Relaxed structures from a DFT study of an adlayer of NH2 on Ni-terminated δ-Ni2Si(100) (axes b < a < c)

They can include metastable forms and reference structures, such as a clean host or a free molecule. Learned potentials proposed many of the starting structures, and made any amorphous part.

A slab (H30N15Ni48Si24), relaxed in rev-vdW-DF2 with the first 32 atoms held:
117
Lattice="10.2355 0 0 -0.551 10.2207 0 0 0 22.5" pbc="T T F"
Ni 0.311 1.679 6
Ni 7.85 4.234 6
Ni 5.154 6.789 6
Ni 2.457 9.344 6
Ni 4.737 0.949 6.646
Ni 2.041 3.504 6.646
Ni 9.58 6.059 6.646
Ni 6.883 8.614 6.646
Si 9.008 0.055 6.872
Si 6.311 2.61 6.872
Si 3.615 5.165 6.872
Si 0.918 7.72 6.872
Si 2.542 1.332 7.232
Si -0.155 3.887 7.232
Si 7.384 6.443 7.232
Si 4.687 8.998 7.232
Ni 8.507 2.226 7.459
Ni 5.81 4.782 7.459
Ni 3.114 7.337 7.459
Ni 0.417 9.892 7.459
Ni 6.777 0.401 8.104
Ni 4.081 2.956 8.104
Ni 1.384 5.511 8.104
Ni 8.923 8.067 8.104
Ni 0.762 2.154 8.508
Ni 8.3 4.709 8.508
Ni 5.604 7.264 8.508
Ni 2.907 9.819 8.508
Ni 9.268 0.329 9.154
Ni 6.571 2.884 9.154
Ni 3.874 5.439 9.154
Ni 1.178 7.994 9.154
Si 9.874 6.318 9.359
Si 7.123 8.926 9.383
Si 4.998 1.22 9.453
Si 2.282 3.779 9.463
Si 8.741 2.507 9.741
Si 5.996 5.005 9.812
Ni 7.68 6.758 9.845
Si 3.386 7.567 9.782
Si 0.648 10.093 9.757
Ni 2.753 1.576 9.951
Ni 0.063 4.144 9.992
Ni 4.937 9.259 9.97
Ni 7.14 0.873 10.637
Ni 1.847 5.868 10.59
Ni 9.301 8.551 10.602
Ni 4.445 3.353 10.65
Ni 7.921 4.536 10.897
Ni 2.517 9.335 10.912
Ni 0.325 1.616 10.966
Ni 5.43 6.931 10.956
Ni 9.757 6.25 11.579
Ni 4.631 0.849 11.696
Ni 7.019 8.735 11.685
Ni 1.707 3.476 11.784
Ni 8.379 2.434 11.965
Si 7.439 6.467 12.144
Ni 3.306 7.142 12.064
Ni 0.479 9.703 12.145
Si 2.43 1.41 12.248
Si 9.204 0.189 12.279
Ni 5.773 4.725 12.259
Si 3.477 4.915 12.285
Si 6.161 2.48 12.385
Si 1.265 7.822 12.932
H 8.577 4.453 12.976
Ni 1.401 5.618 13.025
Ni 3.951 2.829 13.102
Si 5.401 8.79 13.194
Ni 7.25 0.512 13.259
Ni 9.151 8.029 13.257
N 4.019 9.932 13.332
H 3.154 9.387 13.411
N 8.9 3.599 13.482
N 1.789 0.505 13.652
N 4.457 7.383 13.684
Si 0.393 3.82 13.776
H 5.029 6.523 13.935
N 7.849 6.678 13.884
N 9.078 0.712 14.024
H 4.611 0.337 14.144
N 3.001 5.054 14.109
H 1.068 0.998 14.194
N 6.407 2.005 14.163
N 5.784 4.978 14.23
H 8.348 3.535 14.345
H 1.793 10.128 14.274
H 9.438 1.605 14.358
H 8.253 5.873 14.371
H 7.128 7.071 14.497
H 3.921 7.68 14.511
H 2.894 4.173 14.632
H 6.712 4.818 14.633
H 5.512 1.899 14.674
H 5.198 4.258 14.66
H 3.561 5.698 14.671
H -0.296 6.239 14.661
N 1.835 8.16 14.663
N 6.227 9.309 14.704
H 8.625 10.197 14.736
H 7.07 2.49 14.769
N 0.269 5.393 14.759
N 3.686 2.35 15.02
H 7.168 9.008 15.016
N 0.755 2.762 15.13
H 2.244 7.309 15.058
H 1.009 8.343 15.238
N 9.118 8.547 15.18
H 1.773 2.601 15.259
H 3.334 1.452 15.363
H 0.947 5.524 15.511
H 5.702 9.723 15.477
H -0.417 9.155 15.624
H 4.163 2.795 15.813
H 8.986 7.769 15.837
H 0.355 3.091 16.013

A slab (H30N15Ni48Si24), relaxed in rev-vdW-DF2 with the first 32 atoms held:
117
Lattice="10.2355 0 0 -0.551 10.2207 0 0 0 22.5" pbc="T T F"
Ni 0.311 1.679 6
Ni 7.85 4.234 6
Ni 5.154 6.789 6
Ni 2.457 9.344 6
Ni 4.737 0.949 6.646
Ni 2.041 3.504 6.646
Ni 9.58 6.059 6.646
Ni 6.883 8.614 6.646
Si 9.008 0.055 6.872
Si 6.311 2.61 6.872
Si 3.615 5.165 6.872
Si 0.918 7.72 6.872
Si 2.542 1.332 7.232
Si -0.155 3.887 7.232
Si 7.384 6.443 7.232
Si 4.687 8.998 7.232
Ni 8.507 2.226 7.459
Ni 5.81 4.782 7.459
Ni 3.114 7.337 7.459
Ni 0.417 9.892 7.459
Ni 6.777 0.401 8.104
Ni 4.081 2.956 8.104
Ni 1.384 5.511 8.104
Ni 8.923 8.067 8.104
Ni 0.762 2.154 8.508
Ni 8.3 4.709 8.508
Ni 5.604 7.264 8.508
Ni 2.907 9.819 8.508
Ni 9.268 0.329 9.154
Ni 6.571 2.884 9.154
Ni 3.874 5.439 9.154
Ni 1.178 7.994 9.154
Si 2.28 3.793 9.341
Si 9.854 6.306 9.327
Si 7.136 8.909 9.353
Si 5.011 1.201 9.537
Si 8.761 2.513 9.734
Si 5.963 4.991 9.802
Si 3.349 7.592 9.774
Si 0.663 10.103 9.777
Ni 2.76 1.607 9.885
Ni 7.634 6.734 9.86
Ni 4.963 9.225 9.971
Ni 0.074 4.147 10.057
Ni 7.189 0.803 10.582
Ni 1.822 5.882 10.603
Ni 9.316 8.52 10.569
Ni 4.491 3.309 10.656
Ni 7.808 4.457 10.912
Ni 2.65 9.557 10.901
Ni 5.281 6.86 10.957
Ni 0.361 1.64 11.083
Ni 9.637 6.228 11.521
Ni 2.054 3.43 11.582
Ni 6.986 8.715 11.607
Ni 4.99 0.675 11.919
Ni 8.336 2.314 11.952
Ni 3.07 7.392 12.049
Si 7.336 6.431 12.124
Ni 0.56 9.535 12.144
Si 9.197 0.067 12.197
Si 2.74 1.27 12.217
Ni 5.641 4.78 12.33
Si 3.387 5.131 12.351
Si 6.199 2.576 12.578
H 8.657 4.538 12.917
Si 0.345 3.216 12.953
Ni 1.082 5.454 13.01
Ni 4.003 2.882 13.104
Ni 9.055 8.002 13.217
Ni 7.107 0.484 13.29
N 8.871 3.597 13.276
Si 1.09 7.677 13.255
N 1.905 0.403 13.556
N 4.177 7.799 13.613
H 4.941 7.104 13.702
N 7.823 6.607 13.832
Si 4.684 9.49 13.76
N 8.945 0.56 13.918
H 1.184 0.898 14.099
N 2.748 5.229 14.063
N 5.649 5.218 14.25
H 2.046 10.212 14.204
H 9.386 1.416 14.268
N 6.537 2.108 14.347
H 8.599 3.585 14.262
H 8.464 5.911 14.266
H 6.992 6.696 14.442
H 3.55 7.636 14.426
N 0.643 2.638 14.619
H 2.802 4.352 14.607
H 6.942 8.608 14.577
H 8.548 9.992 14.613
H 6.421 4.707 14.695
H 4.805 4.865 14.703
N 0.033 5.481 14.743
H 2.812 6.059 14.662
N 6.18 9.267 14.732
H 5.676 2.096 14.911
H 7.325 2.445 14.9
H 1.641 2.678 14.852
N 1.763 7.847 14.937
N 3.738 2.716 15.044
H -0.205 6.438 15.029
N 9.138 8.553 15.092
N 3.67 10.05 15.107
H 4.213 0.857 15.187
H 2.143 8.753 15.233
H 0.158 3.256 15.277
H 0.737 5.19 15.435
H -0.181 8.847 15.439
H 3.114 2.128 15.602
H 6.338 9.79 15.592
H 4.217 3.327 15.716
H 1.224 7.432 15.694
H 8.781 7.858 15.759
H 3.979 9.65 15.998

A slab (H30N15Ni48Si24), relaxed in rev-vdW-DF2 with the first 32 atoms held:
117
Lattice="10.2355 0 0 -0.551 10.2207 0 0 0 22.5" pbc="T T F"
Ni 0.311 1.679 6
Ni 7.85 4.234 6
Ni 5.154 6.789 6
Ni 2.457 9.344 6
Ni 4.737 0.949 6.646
Ni 2.041 3.504 6.646
Ni 9.58 6.059 6.646
Ni 6.883 8.614 6.646
Si 9.008 0.055 6.872
Si 6.311 2.61 6.872
Si 3.615 5.165 6.872
Si 0.918 7.72 6.872
Si 2.542 1.332 7.232
Si -0.155 3.887 7.232
Si 7.384 6.443 7.232
Si 4.687 8.998 7.232
Ni 8.507 2.226 7.459
Ni 5.81 4.782 7.459
Ni 3.114 7.337 7.459
Ni 0.417 9.892 7.459
Ni 6.777 0.401 8.104
Ni 4.081 2.956 8.104
Ni 1.384 5.511 8.104
Ni 8.923 8.067 8.104
Ni 0.762 2.154 8.508
Ni 8.3 4.709 8.508
Ni 5.604 7.264 8.508
Ni 2.907 9.819 8.508
Ni 9.268 0.329 9.154
Ni 6.571 2.884 9.154
Ni 3.874 5.439 9.154
Ni 1.178 7.994 9.154
Si 7.131 8.908 9.228
Si 9.888 6.311 9.395
Si 4.967 1.234 9.473
Si 2.307 3.749 9.505
Si 3.362 7.57 9.726
Si 0.654 10.151 9.738
Si 8.705 2.555 9.77
Si 6.014 4.974 9.831
Ni 7.695 6.774 9.821
Ni 4.944 9.25 9.912
Ni 0.102 4.146 10.011
Ni 2.752 1.533 10.165
Ni 1.837 5.888 10.621
Ni 9.429 8.523 10.562
Ni 7.168 0.909 10.683
Ni 4.471 3.347 10.747
Ni 0.223 1.733 10.904
Ni 5.438 6.925 10.889
Ni 2.439 9.318 10.941
Ni 7.983 4.633 10.972
Ni 7.168 8.737 11.457
Ni 4.805 0.647 11.727
Ni 9.672 6.308 11.686
Ni 1.94 3.369 11.776
Ni 3.293 7.228 11.987
Ni 8.237 2.592 12.067
Ni 0.326 9.955 12.115
Si 8.989 0.364 12.239
Si 7.369 6.535 12.159
Si 6.052 2.464 12.349
Ni 5.745 4.835 12.312
Si 3.451 5.013 12.338
Si 5.062 8.816 12.257
Si 2.557 1.265 12.564
Si 1.202 8.026 12.643
H 0.136 2.518 13.131
Ni 1.371 5.898 13.105
Ni 6.923 0.142 13.209
Si 9.637 4.704 13.205
Ni 9.013 8.33 13.162
Ni 3.947 2.95 13.289
N 0.635 3.402 13.309
N 3.836 0.293 13.42
N 4.408 7.774 13.548
H 2.888 9.595 13.682
N 1.349 0.704 13.803
N 7.6 7.167 13.83
N 8.319 3.714 13.852
H 7.404 4.189 13.895
H 4.972 6.934 13.873
N 8.675 0.752 14.03
H 0.451 1.071 14.124
N 5.67 2.43 14.142
N 2.919 5.329 14.092
H 1.189 3.319 14.181
H 6.852 7.746 14.232
H 4.267 0.679 14.264
N 5.696 5.328 14.268
H 3.899 8.213 14.319
H 8.447 1.658 14.43
N 1.734 8.275 14.41
H 1.725 0.015 14.463
N 0.049 5.625 14.633
H 3.489 6.011 14.594
H 8.016 6.576 14.556
H 8.912 0.025 14.715
H 5.737 1.532 14.675
H 6.011 3.213 14.704
H 2.741 4.487 14.689
H 8.552 3.361 14.794
H 5.042 4.78 14.831
H 2.255 7.466 14.752
H 6.495 5.531 14.872
H -0.261 6.57 14.919
N 3.006 2.811 15.029
H 0.876 8.277 14.988
N 5.738 10.021 15.009
N 9.333 8.555 15.129
H 2.517 1.922 15.171
H 5.178 9.204 15.261
H 0.49 5.139 15.419
H -0.453 9.376 15.554
H 8.495 8.391 15.7
H 6.485 10.067 15.711
H 3.719 2.834 15.771

A slab (H32N16Ni48Si24), relaxed in rev-vdW-DF2 with the first 32 atoms held:
120
Lattice="10.2355 0 0 -0.551 10.2207 0 0 0 22.5" pbc="T T F"
Ni 0.311 1.679 6
Ni 7.85 4.234 6
Ni 5.154 6.789 6
Ni 2.457 9.344 6
Ni 4.737 0.949 6.646
Ni 2.041 3.504 6.646
Ni 9.58 6.059 6.646
Ni 6.883 8.614 6.646
Si 9.008 0.055 6.872
Si 6.311 2.61 6.872
Si 3.615 5.165 6.872
Si 0.918 7.72 6.872
Si 2.542 1.332 7.232
Si -0.155 3.887 7.232
Si 7.384 6.443 7.232
Si 4.687 8.998 7.232
Ni 8.507 2.226 7.459
Ni 5.81 4.782 7.459
Ni 3.114 7.337 7.459
Ni 0.417 9.892 7.459
Ni 6.777 0.401 8.104
Ni 4.081 2.956 8.104
Ni 1.384 5.511 8.104
Ni 8.923 8.067 8.104
Ni 0.762 2.154 8.508
Ni 8.3 4.709 8.508
Ni 5.604 7.264 8.508
Ni 2.907 9.819 8.508
Ni 9.268 0.329 9.154
Ni 6.571 2.884 9.154
Ni 3.874 5.439 9.154
Ni 1.178 7.994 9.154
Si 2.303 3.772 9.34
Si 9.849 6.342 9.26
Si 4.98 1.177 9.426
Si 7.116 8.874 9.411
Si 6.11 5.023 9.64
Si 8.716 2.5 9.716
Si 3.413 7.609 9.699
Si 1.193 0.006 9.764
Ni 2.792 1.617 9.949
Ni 0.112 4.189 9.88
Ni 7.678 6.669 9.968
Ni 4.95 9.187 10.25
Ni 4.486 3.486 10.619
Ni 9.438 8.483 10.578
Ni 1.9 5.985 10.651
Ni 7.053 0.975 10.757
Ni 2.403 9.444 10.885
Ni 0.229 1.905 10.962
Ni 7.891 4.22 11.065
Ni 5.423 6.437 11.207
Ni 9.743 6.176 11.518
Si 8.93 0.059 11.608
Ni 2.019 3.511 11.621
Ni 4.665 1.111 11.699
Ni 7.087 8.352 11.677
Ni 3.36 7.526 11.945
Si 3.685 5.143 12.02
Si 6.177 2.991 12.067
Ni 0.258 10.048 12.128
Si -0.097 4.051 12.184
Si 1.067 7.808 12.162
Si 7.519 6.162 12.34
Si 4.868 9.374 12.544
Ni 8.413 2.115 12.578
H 2.842 0.123 12.849
Ni 1.44 5.478 13.121
N 3.368 0.964 13.173
Ni 9.124 8.219 13.207
Si 2.143 2.223 13.402
N 6.28 8.707 13.387
Ni 6.339 1.222 13.486
Ni 5.937 4.931 13.486
N 9.258 3.538 13.663
N 3.764 8.493 13.69
N 0.878 0.993 13.818
N 3.311 5.356 13.754
H 10.124 1.269 13.886
N 8.424 6.474 13.895
H 3.865 0.742 14.031
H 8.512 4.179 13.961
H 9.289 5.943 14.043
H 6.009 7.845 13.958
N 0.75 8.037 13.971
H 2.842 8.768 14.012
H 6.883 9.291 13.969
H 3.631 6.248 14.131
N 8.054 1.256 14.273
H 4.281 7.974 14.424
H 9.852 3.303 14.466
H 3.446 4.65 14.489
H 1.013 8.889 14.474
H 8.448 0.297 14.593
H 0.808 7.206 14.587
H 1.097 0.485 14.687
H 7.916 6.6 14.771
N 5.634 6.475 14.852
N 8.567 9.101 14.948
H 6.961 3.138 15.037
N 0.952 5.204 15.037
H 8.236 1.89 15.066
N 2.647 2.672 15.15
N 6.235 3.85 15.144
N 5.35 1.315 15.171
H 4.771 0.497 15.419
H 2.044 3.491 15.405
Ni 4.555 3.073 15.491
H 0.045 5.331 15.505
H 4.902 6.055 15.458
H 6.401 6.575 15.535
H 8.018 8.461 15.54
H 9.394 9.299 15.526
H 1.644 5.628 15.67
H 2.351 1.909 15.776
H 6.089 1.277 15.885
H 6.545 4.504 15.872
N 4.018 4.588 16.51
H 3.187 4.322 17.052
H 4.747 4.717 17.224

A slab (H32N16Ni48Si24), relaxed in rev-vdW-DF2 with the first 32 atoms held:
120
Lattice="10.2355 0 0 -0.551 10.2207 0 0 0 22.5" pbc="T T F"
Ni 0.311 1.679 6
Ni 7.85 4.234 6
Ni 5.154 6.789 6
Ni 2.457 9.344 6
Ni 4.737 0.949 6.646
Ni 2.041 3.504 6.646
Ni 9.58 6.059 6.646
Ni 6.883 8.614 6.646
Si 9.008 0.055 6.872
Si 6.311 2.61 6.872
Si 3.615 5.165 6.872
Si 0.918 7.72 6.872
Si 2.542 1.332 7.232
Si -0.155 3.887 7.232
Si 7.384 6.443 7.232
Si 4.687 8.998 7.232
Ni 8.507 2.226 7.459
Ni 5.81 4.782 7.459
Ni 3.114 7.337 7.459
Ni 0.417 9.892 7.459
Ni 6.777 0.401 8.104
Ni 4.081 2.956 8.104
Ni 1.384 5.511 8.104
Ni 8.923 8.067 8.104
Ni 0.762 2.154 8.508
Ni 8.3 4.709 8.508
Ni 5.604 7.264 8.508
Ni 2.907 9.819 8.508
Ni 9.268 0.329 9.154
Ni 6.571 2.884 9.154
Ni 3.874 5.439 9.154
Ni 1.178 7.994 9.154
Si 2.322 3.756 9.403
Si 7.171 8.897 9.416
Si 4.986 1.218 9.619
Si 9.824 6.298 9.603
Si 0.729 10.172 9.7
Si 8.653 2.513 9.8
Ni 0.085 4.109 9.81
Si 6.101 5.02 9.759
Si 3.34 7.658 9.822
Ni 7.617 6.76 9.924
Ni 4.983 9.242 9.861
Ni 2.768 1.63 10.241
Ni 1.805 5.974 10.544
Ni 7.266 0.669 10.641
Ni 4.587 3.423 10.584
Ni 9.375 8.381 10.645
Ni 0.179 1.665 10.935
Ni 5.288 6.895 10.852
Ni 8.109 4.652 10.95
Ni 2.831 9.583 11.064
Ni 1.685 3.583 11.632
Si 3.731 5.349 11.554
Ni 6.974 2.712 11.701
Ni 7.018 8.535 11.728
Ni -0.112 5.629 11.922
Ni 0.502 9.806 11.904
Ni 4.833 1.316 11.984
Si 9.007 0.127 12.062
Ni 5.887 4.845 12.211
Ni 3.183 7.503 12.234
Si 0.939 7.647 12.314
Si 7.617 6.485 12.439
N 0.211 2.742 12.527
Si 2.731 1.773 12.683
Si 8.848 3.426 12.657
Ni 3.808 3.694 12.982
Si 4.14 9.559 13.008
Ni 2.014 5.544 13.171
H 5.346 7.704 13.209
Ni 9.057 8.444 13.234
N 5.714 8.662 13.225
Ni 6.749 0.918 13.423
H 0.45 2.315 13.424
N 1.74 0.486 13.458
Si 5.765 2.912 13.541
N 9.042 5.98 13.472
N 8.652 0.657 13.768
N 6.465 5.927 13.786
H 8.815 5.143 14.044
N 3.285 6.712 14.021
H 2.471 0.013 14.057
H 1.02 0.82 14.112
N 0.587 8.009 14.111
H 6.255 8.775 14.103
H 8.948 1.547 14.202
H 9.327 6.688 14.154
N 2.93 2.663 14.344
H 5.768 6.497 14.267
N 8.822 3.431 14.439
H 4.062 6.149 14.378
H 6.863 5.311 14.502
H 1.094 8.801 14.505
H 8.095 10.098 14.453
H 2.144 3.236 14.717
N 3.48 9.681 14.679
H 2.836 7.144 14.834
H 0.656 7.226 14.773
H 9.705 3.61 14.936
N 1.306 4.885 14.878
H 7.972 3.465 15.016
N 8.066 8.357 14.982
H 3.437 2.166 15.081
H 7.632 7.435 15.105
H 4.622 0.138 15.204
H 0.427 5.33 15.169
H 3.583 8.79 15.173
N 5.974 3.4 15.252
N 6.464 0.685 15.378
H 5.304 4.126 15.52
H 1.971 5.138 15.624
H 6.244 9.948 15.582
H 7.215 1.241 15.816
H 8.746 8.431 15.752
H 5.851 2.585 15.868
H 6.07 7.787 16.526
N 5.392 7.032 16.685
H 5.887 6.311 17.218
H 4.679 7.411 17.313

A slab (H32N16Ni48Si24), relaxed in rev-vdW-DF2 with the first 32 atoms held:
120
Lattice="10.2355 0 0 -0.551 10.2207 0 0 0 22.5" pbc="T T F"
Ni 0.311 1.679 6
Ni 7.85 4.234 6
Ni 5.154 6.789 6
Ni 2.457 9.344 6
Ni 4.737 0.949 6.646
Ni 2.041 3.504 6.646
Ni 9.58 6.059 6.646
Ni 6.883 8.614 6.646
Si 9.008 0.055 6.872
Si 6.311 2.61 6.872
Si 3.615 5.165 6.872
Si 0.918 7.72 6.872
Si 2.542 1.332 7.232
Si -0.155 3.887 7.232
Si 7.384 6.443 7.232
Si 4.687 8.998 7.232
Ni 8.507 2.226 7.459
Ni 5.81 4.782 7.459
Ni 3.114 7.337 7.459
Ni 0.417 9.892 7.459
Ni 6.777 0.401 8.104
Ni 4.081 2.956 8.104
Ni 1.384 5.511 8.104
Ni 8.923 8.067 8.104
Ni 0.762 2.154 8.508
Ni 8.3 4.709 8.508
Ni 5.604 7.264 8.508
Ni 2.907 9.819 8.508
Ni 9.268 0.329 9.154
Ni 6.571 2.884 9.154
Ni 3.874 5.439 9.154
Ni 1.178 7.994 9.154
Si 4.971 1.212 9.416
Si 2.297 3.759 9.389
Si 9.844 6.367 9.4
Si 7.149 8.871 9.374
Si 8.731 2.489 9.735
Si 6.065 5.055 9.684
Si 3.402 7.565 9.743
Si 0.71 10.193 9.715
Ni 0.052 4.175 9.898
Ni 7.65 6.725 9.957
Ni 4.948 9.253 9.952
Ni 2.804 1.611 10.052
Ni 7.275 0.718 10.587
Ni 1.725 5.882 10.553
Ni 4.499 3.507 10.657
Ni 9.398 8.574 10.682
Ni 0.381 1.94 10.928
Ni 2.623 9.388 10.94
Ni 7.86 4.375 11.022
Ni 5.143 6.514 11.175
Ni 6.923 8.484 11.645
Ni 4.812 0.828 11.69
Si 6.355 2.544 11.662
Ni 1.977 3.691 11.676
Ni 9.549 6.225 11.712
Ni 2.906 7.293 11.964
Ni 0.586 10.16 11.959
Ni 8.511 2.2 12.072
Si 8.552 10.205 12.105
Si 7.238 6.277 12.237
Si -0.192 4.083 12.271
Si 3.641 5.109 12.448
Si 0.765 7.932 12.406
Ni 5.78 4.415 12.736
Si 4.155 8.97 12.779
Ni 6.918 0.436 13.086
Ni 1.235 5.693 13.206
N 5.85 8.781 13.178
N 3.993 1.544 13.306
Si 2.405 2.36 13.313
H 4.702 2.233 13.613
N 1.516 0.837 13.695
N 9.25 3.186 13.65
N 8.79 0.048 13.878
H 3.989 0.783 14.014
N 3.07 5.922 14.038
N 7.566 6.33 14.026
H 0.592 0.945 14.12
H 8.414 3.582 14.094
Ni 9.173 7.252 14.092
H 6.069 8.379 14.098
H 3.562 6.806 14.213
N 0.568 8.199 14.242
H 2.096 0.27 14.327
H 7.761 5.365 14.302
H 8.924 0.933 14.373
H 9.892 2.862 14.383
N 3.537 9.184 14.467
N 6.204 3.922 14.575
H 8.237 9.461 14.558
H 6.827 6.653 14.679
H 2.67 8.736 14.75
H 0.342 9.107 14.654
H 6.571 2.952 14.765
N 6.516 1.088 14.881
N 2.523 3.125 14.945
Ni 4.392 3.764 14.877
H 3.058 5.378 14.919
H 1.143 7.633 14.873
N 0.65 5.17 15.01
H 1.75 3.85 15.102
H 5.544 1.053 15.215
H 9.876 5.128 15.183
H 4.203 9.273 15.236
H 6.55 4.568 15.295
H 7.036 0.505 15.552
H 2.482 2.454 15.722
H 0.998 5.819 15.731
N 8.577 8.114 15.69
H 4.713 7.361 16.129
H 7.848 7.576 16.172
N 5.508 6.786 16.426
H 9.348 8.194 16.365
N 4.544 3.936 16.744
H 5.113 5.846 16.66
H 5.355 3.402 17.085
H 3.74 3.535 17.244
H 5.834 7.2 17.306

A slab (H32N16Ni48Si24), relaxed in rev-vdW-DF2 with the first 32 atoms held:
120
Lattice="10.2355 0 0 -0.551 10.2207 0 0 0 22.5" pbc="T T F"
Ni 0.311 1.679 6
Ni 7.85 4.234 6
Ni 5.154 6.789 6
Ni 2.457 9.344 6
Ni 4.737 0.949 6.646
Ni 2.041 3.504 6.646
Ni 9.58 6.059 6.646
Ni 6.883 8.614 6.646
Si 9.008 0.055 6.872
Si 6.311 2.61 6.872
Si 3.615 5.165 6.872
Si 0.918 7.72 6.872
Si 2.542 1.332 7.232
Si -0.155 3.887 7.232
Si 7.384 6.443 7.232
Si 4.687 8.998 7.232
Ni 8.507 2.226 7.459
Ni 5.81 4.782 7.459
Ni 3.114 7.337 7.459
Ni 0.417 9.892 7.459
Ni 6.777 0.401 8.104
Ni 4.081 2.956 8.104
Ni 1.384 5.511 8.104
Ni 8.923 8.067 8.104
Ni 0.762 2.154 8.508
Ni 8.3 4.709 8.508
Ni 5.604 7.264 8.508
Ni 2.907 9.819 8.508
Ni 9.268 0.329 9.154
Ni 6.571 2.884 9.154
Ni 3.874 5.439 9.154
Ni 1.178 7.994 9.154
Si 9.862 6.306 9.333
Si 5.008 1.217 9.444
Si 2.289 3.778 9.438
Si 7.145 8.896 9.378
Si 8.738 2.5 9.729
Si 0.665 10.137 9.735
Si 5.997 5.056 9.787
Si 3.312 7.589 9.755
Ni 7.659 6.714 9.899
Ni 2.817 1.606 10.024
Ni 4.945 9.233 10.018
Ni 0.073 4.126 10.138
Ni 9.381 8.546 10.536
Ni 7.232 0.796 10.636
Ni 4.53 3.433 10.717
Ni 1.876 5.856 10.665
Ni 0.339 1.643 10.929
Ni 5.149 6.928 10.934
Ni 2.492 9.497 10.88
Ni 7.842 4.463 10.951
Ni 9.811 6.335 11.594
Ni 7.202 8.48 11.64
Ni 4.869 0.778 11.719
Ni 2.1 3.395 11.715
Ni 8.431 2.412 12.001
Ni 2.967 7.465 12.088
Si 9.035 0.172 12.191
Si 6.205 2.688 12.228
Ni 0.391 9.755 12.182
Ni 5.783 5.022 12.348
Si 3.503 5.236 12.306
Si 7.666 6.308 12.307
Si 2.396 1.269 12.384
Si 5.055 8.904 12.42
Si 9.783 4.255 12.457
Ni 6.841 0.562 13.123
Ni 4.049 3.125 13.174
N 3.772 0.612 13.326
N 0.945 3.439 13.275
Ni 1.21 5.798 13.294
Si 1.092 7.966 13.262
Ni 9.125 8.083 13.31
N 6.455 8.219 13.425
H 0.64 2.495 13.517
N 3.949 8.137 13.634
H 2.945 9.881 13.551
N 1.312 0.719 13.806
N 8.702 3.594 13.753
H 6.141 7.283 13.796
N 8.602 0.65 13.934
H 7.803 4.051 13.892
N 5.765 2.821 14.015
N 8.286 6.453 14.001
H 0.326 0.858 14.053
H 1.426 3.756 14.127
N 2.932 5.49 14.059
H 4.488 7.379 14.087
H 4.117 1.06 14.183
H 6.829 8.757 14.215
H 8.642 1.621 14.259
N 5.689 5.661 14.274
H 9.062 5.866 14.419
H 3.405 8.614 14.364
H 6.03 3.659 14.535
H 1.796 0.21 14.552
H 5.774 1.945 14.613
H 3.273 6.288 14.589
H 9.191 3.53 14.657
H 2.926 4.619 14.666
H 8.117 10.145 14.684
H 4.899 5.225 14.752
H 7.684 6.785 14.755
N 6.076 0.342 14.949
H 6.511 5.461 14.852
N 3.177 2.985 14.955
N 1.647 8.415 14.961
H 2.512 2.212 15.062
N 0.339 5.546 15.082
H 4.91 9.761 15.121
N 8.914 8.728 15.176
H 2.134 7.655 15.444
H 0.827 8.609 15.539
H 6.826 0.243 15.645
H 0.894 4.87 15.629
H 0.431 6.418 15.614
H 9.548 9.433 15.572
H 3.875 2.847 15.696
H 8.921 7.958 15.857
